Relaxed structures: Cmc21 SrBi2Ta2O9(100) on F-43m GaP(100)

1 cell of SrBi2Ta2O9(100) on 2 of GaP(100), with [010] along [001]; the film is strained by −1.5% and −1.8% in the plane and +1.4% along its normal. The learned potential PET-MAD placed the film on the substrate, for up to three pairs of terminations. DFT then relaxed up to 6 Å on each side of the interface, with the rest of the substrate held and the rest of the film rigid, and the same atoms of each slab alone.

The interface (8 Bi, 14 Ga, 36 O, 14 P, 4 Sr and 8 Ta atoms), relaxed in r2SCAN+rVV10:
84
Lattice="3.8427 3.8427 0 -3.8427 3.8427 0 0 0 57.6" pbc="T T F"
Ga 1.922 1.923 6.721
P -1.916 3.591 6.851
P 1.925 4.096 6.851
Ga -3.838 3.842 8.298
Ga 0.003 3.841 8.299
P 0.007 1.92 9.683
P -0.002 5.763 9.682
Ga -1.92 1.922 11.03
Ga -1.917 5.763 11.038
P -1.921 3.843 12.391
P 1.921 3.843 12.391
Ga 0 0 13.75
Ga 0 3.843 13.75
P 0 1.921 15.108
P 0 5.764 15.108
Ga -1.921 1.921 16.467
Ga 1.921 1.921 16.467
P -1.921 3.843 17.826
P 1.921 3.843 17.826
Ga -0.013 3.833 19.174
Ga -3.829 3.853 19.197
P -0.017 5.746 20.526
P 0.01 1.941 20.563
Ga 1.944 2.035 21.941
Ga 1.894 5.638 21.876
P -1.929 3.807 23.097
P 2.182 3.889 23.421
Ga 0.061 3.694 24.26
O 0.316 2.229 25.534
Bi -2.927 4.046 25.535
O -0.771 4.559 25.755
Bi 0.237 3.375 27.394
O -1.408 2.197 28.03
O 1.692 1.706 28.055
Ta -1.755 1.889 29.891
O 1.762 3.836 29.876
Ta -1.768 5.708 29.869
O 0.142 6.012 29.876
O 0.128 1.736 30.324
O -1.586 3.831 30.285
Sr -3.627 3.768 32.018
Sr 0.208 3.761 32.018
O 1.905 5.604 32.017
O -1.646 5.924 32.017
O 0.136 1.711 33.774
O -1.592 3.837 33.762
O 0.14 6.033 34.141
Ta -1.751 1.898 34.164
O 1.769 3.832 34.159
Ta -1.762 5.73 34.161
O -1.566 2.156 36.017
O -2.005 5.527 36.018
Bi 0.27 3.565 37.034
Bi -3.381 3.758 37.016
O 0.258 1.772 38.313
O -1.609 3.74 38.314
O 2.18 3.693 38.271
O 0.312 5.662 38.269
Bi 2.187 5.486 39.552
Bi -1.459 5.675 39.569
O 0.354 4.082 40.566
O -0.083 7.447 40.567
O -0.152 1.911 42.424
Ta -3.683 3.809 42.424
Ta 0.17 3.82 42.421
O -1.78 4.112 42.443
O 2.058 3.632 42.809
O 0.33 5.758 42.821
Sr -1.713 1.84 44.567
O -0.016 3.683 44.566
O -3.567 4.003 44.566
Sr -1.705 5.689 44.567
O 2.057 3.699 46.206
O 0.271 5.76 46.201
Ta -3.703 3.791 46.686
Ta 0.185 3.834 46.684
O -1.782 4.043 46.745
O -0.073 1.912 46.76
O 0.591 4.263 48.479
O -0.284 7.223 48.481
Bi 2.054 5.209 49.812
Bi -1.234 5.762 49.81
O 1.866 3.494 50.894
O 0.477 5.945 50.898

The strained slab of Cmc21 SrBi2Ta2O9(100) alone (8 Bi, 36 O, 4 Sr and 8 Ta atoms), relaxed in r2SCAN+rVV10:
56
Lattice="3.8427 3.8427 0 -3.8427 3.8427 0 0 0 38.4" pbc="T T F"
O -0.062 1.567 6.607
O -1.436 4.035 6.603
Bi 0.149 3.285 7.667
Bi -3.151 3.825 7.668
O -1.327 2.365 9.015
O -2.227 5.301 9.014
O 1.849 3.836 10.723
O 0.141 5.969 10.736
Ta -1.735 1.916 10.806
Ta -1.783 5.713 10.803
O 0.136 1.78 11.287
O -1.647 3.842 11.293
Sr -3.627 3.771 12.925
Sr 0.208 3.765 12.925
O 1.905 5.608 12.924
O -1.646 5.928 12.924
O 0.136 1.714 14.681
O -1.593 3.84 14.669
O 0.14 6.036 15.048
Ta -1.752 1.902 15.071
O 1.769 3.835 15.066
Ta -1.762 5.733 15.068
O -1.566 2.16 16.924
O -2.006 5.531 16.925
Bi 0.27 3.568 17.941
Bi -3.381 3.761 17.923
O 0.258 1.775 19.22
O -1.61 3.744 19.221
O 2.18 3.696 19.178
O 0.312 5.665 19.176
Bi 2.187 5.489 20.459
Bi -1.46 5.678 20.476
O 0.354 4.085 21.473
O -0.083 7.45 21.474
O -0.152 1.914 23.331
Ta -3.683 3.813 23.331
Ta 0.17 3.823 23.328
O -1.78 4.115 23.35
O 2.058 3.636 23.716
O 0.33 5.761 23.728
Sr -1.714 1.844 25.474
O -0.016 3.686 25.474
O -3.568 4.006 25.473
Sr -1.705 5.692 25.474
O 2.056 3.703 27.113
O 0.271 5.763 27.108
Ta -3.704 3.794 27.593
Ta 0.184 3.837 27.591
O -0.074 1.915 27.667
O -1.782 4.046 27.652
O 0.591 4.267 29.386
O -0.285 7.226 29.388
Bi 2.054 5.212 30.718
Bi -1.234 5.766 30.717
O 1.866 3.498 31.801
O 0.477 5.949 31.805
